Relaxed structures from a DFT study of these cases:
- an In vacancy near the interface of amorphous HfO2 on amorphous In3GaZn2O8
- an In vacancy with added H near the interface of amorphous HfO2 on amorphous In3GaZn2O8

They can include metastable forms and reference structures, such as a clean host or a free molecule. Learned potentials proposed many of the starting structures, and made any amorphous part.

A periodic cell (Ga10Hf40In29O160Zn20, charge +1), relaxed in r2SCAN:
259
Lattice="11 0 0 0 11 0 0 0 26.6804" pbc="T T T"
O 4.338 5.743 0.332
In 1.707 9.247 0.251
O 5.038 0.029 0.52
Ga 0.83 4.083 0.75
O 3.458 8.264 0.728
O 10.497 5.394 0.925
In 9.624 1.831 0.961
Zn 5.03 1.894 1.085
O 0.381 7.796 1.138
O 6.995 5.301 1.429
Zn 6.888 7.385 1.417
O 7.393 9.645 1.472
O 8.831 7.338 1.595
In 9.589 9.393 1.784
In 1.886 0.965 1.941
O 0.571 2.613 1.928
In 4.847 9.512 1.95
O 0.672 10.238 1.882
O 1.928 5.059 1.987
In 3.639 6.514 2.11
Zn 7.183 0.438 2.195
O 3.552 2.178 2.433
Zn 5.901 4.126 2.445
In 8.868 5.252 2.351
Ga 0.712 6.456 2.413
O 9.191 0.408 2.488
O 6.409 2.284 2.509
O 9.13 3.193 2.805
O 5.375 7.617 2.765
O 3.111 10.427 2.917
Zn 3.003 3.816 3.311
O 2.093 7.351 3.301
O 4.587 5.027 3.473
O 5.778 10.724 3.522
O 10.484 5.926 3.675
In 1.496 9.267 3.652
Zn 4.222 0.857 3.835
O 10.225 9.089 3.877
Zn 7.713 2.398 3.975
In 10.986 3.382 4.009
O 0.643 1.282 4.287
O 7.861 5.621 4.254
In 9.912 0.115 4.522
In 5.748 6.574 4.659
In 9.217 7.38 4.667
O 1.839 4.004 4.808
O 7.982 0.682 4.99
O 7.257 8.078 4.959
In 6.615 9.952 5.311
O 3.485 1.378 5.493
O 7.049 3.076 5.71
O 9.8 3.7 5.677
O 3.811 6.932 5.666
O 1.809 9.424 5.7
Ga 8.081 4.636 5.852
In 1.518 1.056 6.213
In 2.618 5.279 6.253
O 4.71 9.75 6.29
O 6.244 5.457 6.364
Ga 3.307 8.53 6.433
O 10.602 0.004 6.545
O 9.915 7.906 6.557
Zn 5.465 3.576 6.836
Ga 4.244 0.444 6.903
In 7.622 1.41 7.01
Zn 0.332 9.162 7.009
O 7.376 10.347 7.245
O 5.549 1.599 7.462
O 3.807 4.197 7.54
O 8.743 5.316 7.469
O 1.092 5.47 7.628
In 10.565 3.968 7.694
O 2.726 0.263 7.911
O 0.841 2.231 7.883
Ga 9.073 7.067 7.924
O 9.069 2.337 8.12
O 2.676 8.15 8.109
Zn 6.381 6.049 8.154
In 10.323 0.569 8.587
O 7.481 7.543 8.798
O 6.296 4.201 8.927
Zn 1.379 6.869 8.898
O 0.506 9.752 8.905
In 6.997 9.642 9.133
Zn 2.142 1.821 9.25
O 10.319 7.041 9.261
Zn 5.424 1.157 9.465
In 4.306 4.264 9.592
O 5.137 6.891 9.599
In 2.683 9.655 9.614
O 4.907 10.266 9.643
O 7.279 1.262 9.728
O 9.039 10.048 9.742
In 8.016 3.402 9.785
O 10.043 4.268 9.796
O 3.982 2.293 9.866
O 3.982 6.308 10.049
Ga 10.505 8.791 10.266
O 10.47 1.217 10.539
O 1.288 7.798 10.61
O 2.271 0.477 10.691
Ga 9.82 5.937 10.795
O 1.73 3.13 11.067
In 7.045 7.164 11.149
O 8.006 5.314 11.166
O 6.681 9.192 11.229
In 8.532 0.593 11.252
O 9.195 7.695 11.383
In 10.666 3.074 11.568
O 3.327 9.293 11.738
Ga 5.047 10.001 11.653
O 8.545 2.731 11.768
Zn 0.796 0.379 11.882
In 3.561 1.871 11.911
O 4.098 4.142 11.939
O 10.98 9.634 12.029
O 5.404 0.834 12.23
O 10.928 5.247 12.159
In 2.098 4.784 12.259
O 5.567 6.781 12.586
In 1.614 8.274 12.647
Zn 8.106 4.245 12.92
O 10.815 1.512 13.127
O 8.233 10.758 13.093
Ga 5.074 5.146 13.165
In 9.317 8.829 13.168
O 2.549 0.973 13.512
O 2.326 6.438 13.454
O 6.404 4.017 13.718
O 5.229 9.814 13.697
O 10.84 7.547 13.88
O 1.212 3.85 13.969
Zn 5.931 8.007 14.049
O 7.824 7.835 14.124
Hf 6.346 0.409 14.231
Zn 3.368 10.329 14.287
O 9.267 4.667 14.397
Hf 0.098 5.659 14.41
Zn 9.686 0.714 14.579
Hf 1.158 1.958 14.731
O 2.289 8.729 14.704
O 4.359 5.285 14.907
O 5.188 1.917 15.06
O 0.428 10.93 15.345
O 8.038 0.409 15.429
Hf 3.149 6.957 15.394
O 10.348 2.392 15.617
Zn 8.35 6.749 15.557
Hf 5.825 3.899 15.71
O 4.921 7.935 15.702
O 1.55 5.827 15.964
O 2.438 2.392 16.22
O 3.073 10.768 16.237
O 5.804 10.758 16.172
O 7.492 2.81 16.347
O 7.002 5.439 16.323
O 10.05 5.996 16.266
Hf 9.241 3.912 16.401
Hf 1.358 9.734 16.636
Hf 4.331 1.22 16.835
O 7.632 7.934 17.06
Hf 5.806 8.944 17.213
Hf 7.787 0.944 17.336
O 4.677 3.404 17.295
O 2.505 7.846 17.322
O 10.801 8.317 17.374
O 0.106 4.073 17.575
Hf 0.655 6.46 17.707
O 9.471 10.695 17.666
Hf 1.995 3.335 17.908
O 8.62 4.658 18.203
O 5.936 1.286 18.308
O 9.234 2.084 18.257
Hf 7.075 6.038 18.31
Hf 9.031 8.821 18.333
O 5.297 7.396 18.437
O 1.289 10.679 18.443
O 4.471 9.917 18.52
O 7.216 10.035 18.521
O 3.356 1.907 18.663
O 2.173 5.171 18.753
O 0.89 2.137 19.126
Hf 10.483 0.56 19.229
O 5.972 4.824 19.3
Hf 5.227 3.013 19.421
Hf 10.039 3.674 19.433
Hf 3.579 8.153 19.355
O 10.667 5.856 19.504
O 8.338 7.185 19.482
O 1.453 7.706 19.73
O 10.001 9.486 19.998
Hf 5.896 10.711 20.041
Hf 2.499 0.672 20.068
O 6.809 2.45 20.497
O 4.506 1.044 20.718
O 9.817 1.936 20.708
O 8.7 4.498 20.728
Hf 1.511 5.772 20.662
O 3.6 6.599 20.669
O 2.706 9.697 20.72
O 5.085 9.055 20.916
O 0.638 0.178 20.996
O 0.471 3.988 21.046
O 4.279 3.701 21.127
Hf 9.276 6.346 21.137
Hf 0.691 9.071 21.192
O 7.333 10.678 21.386
O 2.292 1.924 21.702
O 0.083 6.975 21.887
Hf 7.476 3.481 21.995
Hf 0.312 2.137 22.076
O 8.018 7.617 22.09
Hf 4.385 5.495 22.211
O 6.399 5.205 22.377
Hf 4.136 2.151 22.639
O 2.247 5.63 22.551
Hf 3.897 9.132 22.582
Hf 8.196 9.532 22.661
O 1.95 8.558 22.819
O 10.21 9.407 22.796
O 4.184 0.032 23.109
O 8.841 5.364 23.086
O 6.177 2.357 23.256
O 8.878 2.608 23.284
O 4.792 7.369 23.28
O 4.027 4.053 23.621
O 0.597 0.668 23.722
O 0.421 3.246 23.814
Hf 7.245 6.588 23.798
Hf 1.336 6.866 23.831
O 7.26 8.649 24.263
O 8.598 10.918 24.265
Hf 9.713 4.2 24.541
O 3.199 1.838 24.55
Hf 7.507 1.709 24.685
Hf 10.497 10.251 24.689
O 6.121 0.186 24.927
O 10.917 5.904 24.913
O 3.727 9.201 24.861
O 5.744 5.789 24.997
O 2.788 6.303 25.062
O 0.568 8.5 25.241
Hf 4.113 0.122 25.253
Hf 1.162 1.899 25.262
O 8.042 3.503 25.508
O 8.385 6.271 25.499
Hf 3.854 4.314 25.593
Hf 4.472 7.381 25.586
Hf 7.273 9.881 26.061
O 10.826 0.576 26.197
O 10.596 3.13 26.208
O 9.277 9.146 26.223
O 5.289 3.147 26.348
O 2.168 3.5 26.294
Zn 6.756 4.693 26.302
Hf 10.015 7.105 26.359
O 2.368 0.311 26.501
O 6.026 8.292 26.558
O 7.91 0.956 26.666

A periodic cell (Ga10Hf40In29O160Zn20, charge +1), relaxed in r2SCAN:
259
Lattice="11 0 0 0 11 0 0 0 26.6804" pbc="T T T"
O 4.347 5.742 0.333
In 1.718 9.246 0.257
O 5.053 0.023 0.521
Ga 0.838 4.083 0.747
O 3.469 8.262 0.727
O 10.505 5.394 0.924
In 9.63 1.831 0.96
Zn 5.041 1.888 1.087
O 0.392 7.792 1.137
O 7.004 5.302 1.43
Zn 6.9 7.387 1.421
O 7.404 9.646 1.477
O 8.842 7.34 1.597
In 9.605 9.395 1.787
O 0.577 2.611 1.922
O 0.686 10.232 1.887
In 1.889 0.961 1.952
O 1.938 5.057 1.987
In 4.855 9.509 1.953
In 3.651 6.512 2.112
Zn 7.194 0.432 2.211
O 3.562 2.17 2.435
Zn 5.913 4.122 2.445
In 8.877 5.255 2.351
Ga 0.722 6.455 2.413
O 9.201 0.408 2.491
O 6.419 2.278 2.511
O 9.132 3.194 2.798
O 5.386 7.614 2.761
O 3.121 10.42 2.918
Zn 3.015 3.811 3.305
O 2.103 7.348 3.301
O 4.6 5.023 3.475
O 5.783 10.721 3.531
O 10.492 5.923 3.674
In 1.511 9.265 3.671
Zn 4.223 0.85 3.842
O 10.241 9.096 3.875
Zn 7.722 2.397 3.98
In 10.989 3.378 3.996
O 0.656 1.283 4.281
O 7.873 5.62 4.257
In 9.923 0.118 4.534
In 5.767 6.577 4.66
In 9.23 7.387 4.665
O 1.842 3.977 4.797
O 7.268 8.088 4.934
O 7.992 0.688 4.996
In 6.614 9.952 5.324
O 3.479 1.353 5.5
O 7.048 3.083 5.71
O 9.803 3.666 5.673
O 3.837 6.931 5.654
O 1.833 9.396 5.716
Ga 8.106 4.63 5.851
In 1.517 1.13 6.23
In 2.612 5.291 6.218
O 4.711 9.734 6.328
O 6.286 5.467 6.382
O 10.637 0.035 6.546
O 9.931 7.95 6.535
Ga 3.315 8.498 6.462
Ga 4.228 0.427 6.92
Zn 5.481 3.571 6.863
In 7.617 1.42 7.024
Zn 0.362 9.171 7.015
O 7.373 10.362 7.242
O 5.535 1.594 7.443
O 8.787 5.329 7.447
O 3.823 4.231 7.482
O 0.998 5.588 7.469
In 10.574 3.991 7.699
O 2.712 0.311 7.947
O 0.867 2.277 7.923
Ga 9.126 7.08 7.898
O 9.085 2.331 8.117
O 2.671 8.114 8.141
Zn 6.396 6.027 8.175
In 10.334 0.596 8.587
O 7.506 7.573 8.677
O 6.324 4.048 8.769
O 0.497 9.792 8.898
Zn 1.444 6.713 9.028
In 6.984 9.649 9.127
Zn 2.177 1.919 9.325
O 10.371 7.035 9.257
Zn 5.384 1.277 9.472
In 4.254 4.536 9.583
In 2.661 9.677 9.571
O 4.891 10.347 9.637
O 7.261 1.231 9.695
O 5.331 6.344 9.707
O 9.025 10.062 9.73
In 8.008 3.4 9.777
O 10.024 4.268 9.798
O 4 2.473 9.892
O 2.425 5.441 10.061
Ga 10.473 8.81 10.242
O 10.451 1.214 10.554
O 1.272 7.928 10.604
O 2.339 0.476 10.739
Ga 9.758 5.948 10.791
In 6.823 7.048 11.055
In 8.509 0.598 11.248
O 1.675 2.917 11.16
O 7.973 5.296 11.165
O 6.596 9.11 11.174
O 9.137 7.703 11.312
In 10.62 3.079 11.616
Ga 5.043 10.046 11.631
O 3.289 9.372 11.726
O 8.506 2.722 11.773
Zn 0.798 0.407 11.868
In 3.627 1.974 11.961
In 2.062 4.875 12.021
O 10.961 9.656 12.02
O 4.055 4.119 12.06
O 10.877 5.253 12.14
O 5.44 0.857 12.223
O 5.479 6.785 12.659
In 1.574 8.296 12.683
Zn 8.076 4.263 12.92
O 10.8 1.489 13.149
In 9.248 8.8 13.1
O 8.159 10.713 13.05
Ga 5.003 5.142 13.235
O 2.598 0.998 13.526
O 2.277 6.433 13.45
O 5.216 9.833 13.68
O 6.395 4.058 13.753
O 10.797 7.547 13.846
O 1.225 3.869 13.869
Zn 5.918 8.029 14.055
Hf 6.371 0.407 14.214
O 7.802 7.865 14.174
Zn 3.37 10.351 14.299
O 9.282 4.652 14.379
Hf 0.126 5.653 14.361
Zn 9.755 0.7 14.646
Hf 1.207 2.019 14.678
O 2.28 8.75 14.7
O 4.35 5.291 14.996
O 5.219 1.923 15.066
O 8.074 0.433 15.407
Hf 3.137 6.95 15.384
O 0.476 10.956 15.364
O 10.401 2.428 15.615
Zn 8.374 6.757 15.562
Hf 5.845 3.907 15.735
O 4.901 7.962 15.707
O 1.548 5.813 15.951
O 2.458 2.403 16.206
O 10.062 5.989 16.248
O 5.848 10.76 16.17
O 7.026 5.446 16.335
O 3.107 10.756 16.26
O 7.515 2.818 16.363
Hf 9.266 3.922 16.392
Hf 1.376 9.74 16.645
Hf 4.355 1.221 16.83
O 7.644 7.935 17.068
Hf 5.816 8.943 17.207
Hf 7.801 0.939 17.326
O 4.688 3.398 17.314
O 2.504 7.832 17.316
O 10.81 8.313 17.373
O 0.123 4.082 17.581
Hf 0.664 6.452 17.694
O 9.489 10.696 17.657
Hf 2.014 3.331 17.901
O 8.644 4.666 18.205
O 5.951 1.28 18.308
O 9.248 2.08 18.259
Hf 7.086 6.048 18.314
Hf 9.046 8.823 18.334
O 5.314 7.388 18.438
O 4.49 9.905 18.523
O 7.235 10.038 18.525
O 1.303 10.675 18.456
O 3.365 1.896 18.659
O 2.187 5.168 18.75
O 0.901 2.138 19.122
Hf 10.496 0.561 19.23
O 6.003 4.811 19.302
Hf 5.238 3.002 19.424
Hf 10.06 3.672 19.433
Hf 3.595 8.148 19.357
O 10.682 5.859 19.504
O 8.355 7.187 19.486
O 1.472 7.707 19.738
O 10.015 9.49 19.999
Hf 5.913 10.705 20.039
Hf 2.512 0.67 20.07
O 6.827 2.446 20.497
O 4.523 1.044 20.716
O 9.833 1.935 20.711
O 8.716 4.495 20.727
Hf 1.527 5.771 20.658
O 3.619 6.591 20.666
O 2.723 9.697 20.723
O 5.1 9.05 20.917
O 0.652 0.179 21
O 0.486 3.987 21.046
O 4.295 3.7 21.128
Hf 9.292 6.343 21.138
Hf 0.707 9.072 21.193
O 7.344 10.677 21.391
O 2.307 1.924 21.702
O 0.097 6.975 21.888
Hf 7.491 3.481 21.995
Hf 0.327 2.136 22.079
O 8.034 7.615 22.092
Hf 4.398 5.494 22.215
O 6.413 5.204 22.377
O 2.261 5.63 22.549
Hf 4.15 2.15 22.641
Hf 3.911 9.132 22.583
Hf 8.21 9.53 22.663
O 1.965 8.558 22.821
O 10.224 9.406 22.798
O 4.196 0.032 23.11
O 8.854 5.361 23.085
O 6.191 2.356 23.255
O 8.892 2.607 23.285
O 4.806 7.367 23.28
O 4.04 4.051 23.622
O 0.61 0.667 23.726
O 0.435 3.245 23.815
Hf 7.257 6.587 23.798
Hf 1.348 6.865 23.829
O 7.272 8.648 24.264
O 8.611 10.916 24.267
Hf 9.726 4.198 24.542
O 3.212 1.837 24.553
Hf 7.52 1.707 24.684
Hf 10.509 10.249 24.691
O 6.132 0.187 24.927
O 10.929 5.904 24.912
O 3.742 9.199 24.86
O 5.756 5.788 24.999
O 2.802 6.302 25.06
O 0.58 8.499 25.243
Hf 4.124 0.121 25.255
Hf 1.174 1.897 25.266
O 8.052 3.502 25.508
O 8.398 6.27 25.497
Hf 3.864 4.313 25.595
Hf 4.484 7.38 25.587
Hf 7.284 9.882 26.062
O 10.837 0.574 26.201
O 10.605 3.128 26.207
O 9.288 9.147 26.225
O 2.178 3.502 26.294
Zn 6.768 4.691 26.302
O 5.299 3.148 26.356
Hf 10.027 7.106 26.358
O 2.38 0.31 26.504
O 6.04 8.291 26.56
O 7.92 0.954 26.665

A periodic cell (Ga10Hf40In29O160Zn20, charge +2, net moment 1 μB), relaxed in r2SCAN:
259
Lattice="11 0 0 0 11 0 0 0 26.6804" pbc="T T T"
O 7.899 0.93 0.009
O 4.344 5.737 0.325
In 1.709 9.243 0.255
O 5.047 0.023 0.525
Ga 0.831 4.082 0.748
O 3.46 8.258 0.72
O 10.493 5.392 0.92
In 9.624 1.83 0.961
Zn 5.01 1.893 1.082
O 0.372 7.794 1.137
O 6.999 5.313 1.424
Zn 6.896 7.395 1.431
O 7.401 9.622 1.476
O 8.831 7.337 1.599
In 9.614 9.385 1.782
O 0.569 2.611 1.926
O 0.682 10.229 1.89
In 1.878 0.96 1.964
O 1.928 5.06 1.982
In 4.825 9.508 1.951
Zn 7.172 0.44 2.134
In 3.641 6.508 2.102
O 3.553 2.165 2.437
Zn 5.905 4.122 2.423
In 8.87 5.245 2.351
Ga 0.712 6.455 2.413
O 9.177 0.395 2.479
O 6.413 2.278 2.495
O 9.121 3.184 2.799
O 5.376 7.616 2.754
O 3.112 10.421 2.933
Zn 3.008 3.811 3.296
O 2.095 7.35 3.294
O 4.595 5.019 3.46
O 5.786 10.729 3.5
O 10.479 5.924 3.669
In 1.5 9.262 3.677
Zn 4.222 0.85 3.846
O 10.232 9.092 3.877
Zn 7.702 2.379 3.97
In 10.985 3.369 3.997
O 0.651 1.27 4.28
O 7.861 5.616 4.257
In 9.911 0.116 4.525
In 5.755 6.568 4.648
In 9.218 7.383 4.664
O 1.838 3.975 4.788
O 7.253 8.079 4.937
O 7.982 0.686 4.994
In 6.608 9.953 5.303
O 3.48 1.361 5.505
O 3.827 6.929 5.631
O 7.037 3.075 5.71
O 9.796 3.67 5.668
O 1.831 9.405 5.722
Ga 8.108 4.616 5.839
In 1.517 1.101 6.231
In 2.596 5.297 6.204
O 4.706 9.75 6.306
O 6.255 5.439 6.364
Ga 3.322 8.5 6.441
O 10.623 0.023 6.54
O 9.934 7.927 6.533
Zn 5.463 3.586 6.827
Ga 4.235 0.44 6.927
In 7.61 1.413 7.022
Zn 0.345 9.165 7.001
O 7.345 10.361 7.235
O 5.53 1.63 7.45
O 3.818 4.234 7.485
O 8.751 5.322 7.456
O 0.993 5.556 7.461
In 10.569 3.974 7.697
O 0.854 2.25 7.921
Ga 9.149 7.066 7.91
O 2.723 0.313 7.96
O 9.069 2.34 8.107
O 2.717 8.083 8.127
Zn 6.484 5.991 8.164
In 10.32 0.593 8.575
O 7.532 7.557 8.693
O 6.306 4.087 8.829
O 0.498 9.769 8.889
Zn 1.461 6.705 9.004
In 6.983 9.614 9.111
Zn 2.169 1.949 9.33
O 10.404 7.026 9.268
Zn 5.395 1.255 9.476
In 2.682 9.672 9.509
In 4.212 4.492 9.599
O 4.903 10.327 9.63
O 7.267 1.258 9.716
O 5.408 6.246 9.738
O 9.015 10.051 9.714
In 8.024 3.372 9.808
O 10.038 4.248 9.802
O 3.992 2.434 9.896
O 2.446 5.489 10.089
Ga 10.447 8.801 10.218
O 10.45 1.198 10.534
O 1.348 7.949 10.602
O 2.393 0.362 10.825
Ga 9.777 5.916 10.791
In 6.905 7.054 11.127
O 1.698 2.895 11.172
O 7.991 5.265 11.176
O 6.611 9.105 11.167
In 8.515 0.575 11.255
O 9.134 7.674 11.309
In 10.647 3.045 11.626
Ga 5.088 10.079 11.63
Zn 0.765 0.357 11.839
O 8.531 2.694 11.803
O 3.287 9.463 11.758
In 3.629 1.975 11.978
O 4.085 4.125 12.039
In 2.073 4.86 12.032
O 10.942 9.597 11.976
O 10.894 5.249 12.147
O 5.477 0.886 12.221
O 5.436 6.819 12.624
In 1.545 8.293 12.711
Zn 8.095 4.234 12.938
O 10.853 1.47 13.141
In 9.231 8.771 13.109
O 8.188 10.687 13.075
Ga 5.017 5.164 13.221
O 2.262 6.436 13.453
O 2.693 1.027 13.59
O 5.252 9.841 13.662
O 6.423 4.134 13.801
O 1.246 3.88 13.889
O 10.789 7.553 13.868
O 7.793 7.744 14.113
Zn 5.918 8.028 14.061
Hf 6.385 0.448 14.2
Zn 3.406 10.344 14.303
O 9.332 4.596 14.386
Hf 0.134 5.654 14.355
Zn 9.793 0.668 14.647
Hf 1.23 2.021 14.654
O 2.297 8.751 14.695
O 4.331 5.307 14.975
O 5.269 1.976 15.095
O 0.487 10.9 15.333
O 8.068 0.613 15.386
Hf 3.138 6.959 15.386
Zn 8.338 6.747 15.604
O 10.477 2.369 15.665
O 4.891 7.988 15.716
Hf 5.83 3.971 15.771
O 1.533 5.838 15.955
O 5.864 10.784 16.143
O 2.48 2.394 16.21
Hf 9.378 3.851 16.34
O 10.031 5.968 16.282
O 3.133 10.743 16.271
O 6.9 5.562 16.402
O 7.538 2.945 16.457
Hf 1.391 9.743 16.634
Hf 4.335 1.256 16.809
O 7.615 8.026 17.044
Hf 5.782 9.023 17.193
Hf 7.795 0.991 17.329
O 4.633 3.463 17.334
O 2.509 7.839 17.331
O 10.802 8.322 17.371
O 0.143 4.101 17.603
O 9.475 10.736 17.643
Hf 0.662 6.461 17.702
Hf 2.05 3.347 17.893
O 8.675 4.719 18.178
O 5.934 1.316 18.274
O 9.237 2.127 18.289
Hf 6.95 6.184 18.332
Hf 9.04 8.855 18.312
O 5.298 7.427 18.454
O 4.474 9.932 18.543
O 7.223 10.088 18.532
O 1.299 10.687 18.451
O 3.368 1.902 18.659
O 2.187 5.188 18.759
O 0.91 2.155 19.121
Hf 10.502 0.566 19.226
O 6.093 4.777 19.298
Hf 5.235 2.998 19.424
Hf 3.553 8.176 19.36
Hf 10.139 3.652 19.471
O 10.656 5.84 19.497
O 8.355 7.193 19.451
O 1.442 7.708 19.733
O 10.003 9.514 19.986
Hf 2.515 0.668 20.061
Hf 5.922 10.731 20.059
O 6.811 2.396 20.501
O 4.512 1.055 20.715
O 9.857 1.929 20.727
O 8.723 4.46 20.701
Hf 1.526 5.78 20.663
O 3.614 6.616 20.666
O 2.714 9.688 20.719
O 5.107 9.078 20.932
O 0.659 0.174 20.998
O 4.295 3.715 21.115
O 0.508 3.985 21.063
Hf 9.274 6.323 21.125
Hf 0.688 9.075 21.195
O 7.35 10.688 21.412
O 2.309 1.923 21.701
O 0.076 6.965 21.877
Hf 7.489 3.46 21.975
Hf 0.342 2.115 22.1
O 8.024 7.606 22.073
Hf 4.395 5.5 22.215
O 6.412 5.193 22.358
O 2.26 5.636 22.546
Hf 4.146 2.153 22.64
Hf 3.907 9.133 22.583
Hf 8.205 9.518 22.661
O 1.954 8.553 22.812
O 10.219 9.405 22.796
O 4.182 0.035 23.11
O 8.849 5.345 23.068
O 6.184 2.356 23.259
O 8.873 2.6 23.291
O 4.807 7.365 23.277
O 4.033 4.053 23.615
O 0.613 0.658 23.732
O 0.427 3.236 23.824
Hf 7.253 6.57 23.783
Hf 1.342 6.865 23.829
O 7.271 8.629 24.26
O 8.6 10.904 24.278
Hf 9.714 4.19 24.543
O 3.211 1.843 24.557
Hf 7.504 1.704 24.684
Hf 10.502 10.243 24.695
O 6.124 0.174 24.924
O 10.924 5.895 24.906
O 3.74 9.195 24.856
O 5.753 5.78 24.988
O 2.797 6.301 25.056
O 0.574 8.492 25.24
Hf 4.117 0.118 25.253
Hf 1.171 1.893 25.278
O 8.054 3.481 25.53
O 8.396 6.243 25.485
Hf 3.859 4.305 25.59
Hf 4.481 7.373 25.579
Hf 7.281 9.864 26.04
O 10.825 0.568 26.204
O 10.601 3.124 26.21
O 9.282 9.133 26.222
O 5.298 3.145 26.35
O 2.174 3.498 26.299
Zn 6.768 4.693 26.296
Hf 10.02 7.093 26.35
O 2.373 0.306 26.505
O 6.038 8.285 26.559
